Relaxed structures: LaTi2Zn9

One point defect at a time was put into LaTi2Zn9: Ti vacancy; Zn vacancy (6-fold site). The perfect cell has 36 atoms. Its lattice was held, and the atoms relaxed.

LaTi2Zn9 (C2/m), spin-polarized, relaxed in r2SCAN:
{"group": "C2/m", "cell": {"a": 8.999, "b": 5.196, "c": 8.85, "beta": 109.81}, "sites": [["La", "2a", 0, 0, 0], ["Ti", "4i", 0.1477, 0, 0.4434], ["Zn", "2d", 0, 0.5, 0.5], ["Zn", "4i", 0.0915, 0.5, 0.2626], ["Zn", "4i", 0.1647, 0.5, 0.9941], ["Zn", "8j", 0.1645, 0.244, 0.7374]]}

LaTi2Zn9 (C2/m), spin-polarized, relaxed in PBEsol:
{"group": "C2/m", "cell": {"a": 8.917, "b": 5.148, "c": 8.793, "beta": 109.76}, "sites": [["La", "2a", 0, 0, 0], ["Ti", "4i", 0.1474, 0, 0.4425], ["Zn", "2d", 0, 0.5, 0.5], ["Zn", "4i", 0.0922, 0.5, 0.2637], ["Zn", "4i", 0.1646, 0.5, 0.9938], ["Zn", "8j", 0.1642, 0.2436, 0.7363]]}

A neutral Ti vacancy in LaTi2Zn9 (C2/m), 36-atom cell, spin-polarized, relaxed in r2SCAN:
35
Lattice="2.5978 -1.4999 -8.3264 0 -8.9992 0 -7.7935 4.4996 0" pbc="T T T"
Zn -5.194 -3.001 -8.266
Zn 0.001 -3 -8.266
Zn -2.6 1.501 -8.266
La -5.188 2.995 -8.29
Zn -1.263 0.729 -6.15
Zn 1.246 -8.224 -6.132
Zn -2.542 -5.964 -6.134
Zn -1.336 -3.765 -6.142
Zn 1.297 -3.82 -6.13
Zn -3.837 -3.712 -6.13
Zn -5.201 -1.46 -6.142
Zn -0.048 -1.467 -6.132
Zn -3.9 0.684 -6.134
Ti -0.003 -6.003 -4.616
Ti -2.596 -1.495 -4.616
Zn -5.199 -2.986 -4.168
Zn -0.014 -3.004 -4.168
Zn -2.583 1.492 -4.169
Ti -2.582 -4.494 -3.699
Ti -5.193 -0.017 -3.699
Ti -0.021 0.012 -3.701
Zn -1.274 -6.733 -2.184
Zn -5.207 -4.544 -2.196
Zn 0.016 -4.529 -2.19
Zn -6.532 -2.256 -2.184
Zn -3.863 -2.249 -2.19
Zn -1.312 -2.214 -2.184
Zn -2.6 -0.03 -2.184
Zn -6.462 2.282 -2.196
Zn -3.937 2.273 -2.203
La -2.605 -4.504 -0.065
La -5.195 0.009 -0.065
Zn -5.203 -2.993 -0.027
Zn -0.01 -2.996 -0.027
Zn -2.581 1.49 -0.027

A neutral Ti vacancy in LaTi2Zn9 (C2/m), 36-atom cell, spin-polarized, relaxed in PBEsol:
35
Lattice="2.5742 -1.4862 -8.2754 0 -8.9172 0 -7.7225 4.4586 0" pbc="T T T"
Zn -5.146 -2.973 -8.211
Zn 0.001 -2.974 -8.211
Zn -2.573 1.485 -8.216
La -5.144 2.97 -8.239
Zn 1.229 -8.14 -6.09
Zn -2.507 -5.91 -6.094
Zn 1.285 -3.788 -6.085
Zn -3.8 -3.677 -6.085
Zn -1.325 -3.733 -6.092
Zn -0.059 -1.453 -6.09
Zn -5.152 -1.445 -6.092
Zn -3.858 0.668 -6.094
Zn -1.251 0.722 -6.103
Ti -0.002 -5.949 -4.593
Ti -2.572 -1.482 -4.593
Zn -0.024 -2.984 -4.141
Zn -5.15 -2.946 -4.141
Zn -2.558 1.477 -4.142
Ti -2.577 -4.466 -3.667
Ti -5.144 0.006 -3.667
Ti -0.005 0.003 -3.673
Zn -1.257 -6.674 -2.18
Zn -5.161 -4.499 -2.188
Zn 0.007 -4.493 -2.183
Zn -6.472 -2.226 -2.18
Zn -3.828 -2.218 -2.183
Zn -1.308 -2.199 -2.18
Zn -2.571 -0.033 -2.18
Zn -6.407 2.26 -2.188
Zn -3.9 2.251 -2.188
La -2.577 -4.461 -0.07
La -5.147 0.004 -0.07
Zn -5.155 -2.968 -0.031
Zn -0.007 -2.968 -0.031
Zn -2.559 1.477 -0.032

A neutral Zn vacancy (6-fold site) in LaTi2Zn9 (C2/m), 36-atom cell, spin-polarized, relaxed in r2SCAN:
{"group": "C2/m", "cell": {"a": 8.999, "b": 15.587, "c": 8.85, "beta": 109.81}, "sites": [["La", "2a", 0, 0, 0], ["La", "4g", 0, 0.3331, 0], ["Ti", "4i", 0.1374, 0, 0.444], ["Ti", "8j", 0.1533, 0.3282, 0.4427], ["Zn", "4h", 0, 0.1665, 0.5], ["Zn", "4i", 0.0916, 0.5, 0.282], ["Zn", "4i", 0.1602, 0.5, 0.9868], ["Zn", "8j", 0.0929, 0.1647, 0.262], ["Zn", "8j", 0.1541, 0.4181, 0.7164], ["Zn", "8j", 0.162, 0.254, 0.7379], ["Zn", "8j", 0.1659, 0.1657, 0.9949], ["Zn", "8j", 0.169, 0.0815, 0.7395]]}

A neutral Zn vacancy (6-fold site) in LaTi2Zn9 (C2/m), 36-atom cell, spin-polarized, relaxed in PBEsol:
{"group": "C2/m", "cell": {"a": 8.917, "b": 15.445, "c": 8.793, "beta": 109.76}, "sites": [["La", "2a", 0, 0, 0], ["La", "4g", 0, 0.3332, 0], ["Ti", "4i", 0.1313, 0, 0.443], ["Ti", "8j", 0.155, 0.3254, 0.4409], ["Zn", "4h", 0, 0.1663, 0.5], ["Zn", "4i", 0.0943, 0.5, 0.2914], ["Zn", "4i", 0.1584, 0.5, 0.9816], ["Zn", "8j", 0.0935, 0.1642, 0.2624], ["Zn", "8j", 0.1509, 0.4183, 0.7063], ["Zn", "8j", 0.161, 0.2545, 0.7374], ["Zn", "8j", 0.1663, 0.1654, 0.9953], ["Zn", "8j", 0.1702, 0.0815, 0.7397]]}
